Relaxed surfaces of WRu3 (P63/mmc)

Miller indices refer to the conventional cell with roughly a = 5.5 Å, c = 4.4 Å. A slab's termination, or an adsorbate's site, needn't be the most stable one. Unless it was free, the lattice is the bulk crystal's, which may come from another functional.

A (0001) slab with CO added as an adsorbate (CORu36W12), relaxed in RPBE with the first 24 atoms held:
50
Lattice="0 9.5746 0 -8.2919 4.7873 0 0 0 21.3199" pbc="T T F"
Ru -1.385 0.8 6.171
Ru -2.764 3.188 6.171
Ru -6.907 5.587 6.171
Ru -4.149 5.587 6.171
Ru -1.379 5.587 6.171
Ru -5.528 7.975 6.171
Ru 0 7.975 6.171
Ru -6.913 10.374 6.171
Ru -4.143 10.374 6.171
W -5.528 3.192 6.285
W 0 3.192 6.285
W -2.764 7.979 6.285
W -2.764 1.596 8.225
W -5.528 6.383 8.225
W 0 6.383 8.225
Ru 0 1.611 8.294
Ru -6.897 3.982 8.294
Ru -4.159 3.982 8.294
Ru -1.369 3.982 8.294
Ru -2.764 6.398 8.294
Ru -6.923 8.769 8.294
Ru -4.133 8.769 8.294
Ru -1.395 8.769 8.294
Ru -5.528 11.185 8.294
Ru -1.394 0.805 10.522
Ru -2.762 3.175 10.521
Ru -6.895 5.591 10.522
Ru -4.157 5.591 10.522
Ru -1.366 5.592 10.521
Ru -5.526 7.96 10.521
Ru -6.922 10.378 10.521
Ru -4.131 10.378 10.521
Ru -8.29 12.749 10.521
W -5.526 3.19 10.625
W -8.29 7.977 10.583
W -2.762 7.977 10.583
W -5.526 6.407 12.534
W -0.02 6.368 12.533
W -2.74 11.156 12.534
Ru -1.377 3.981 12.638
Ru -8.286 6.386 12.639
Ru -2.765 6.386 12.639
Ru -6.914 8.774 12.639
Ru -4.137 8.774 12.638
Ru -1.382 8.768 12.639
Ru -6.919 3.994 12.723
Ru -4.131 3.993 12.723
Ru -5.525 11.152 12.72
C -5.526 12.761 14.098
O -5.527 12.754 15.304
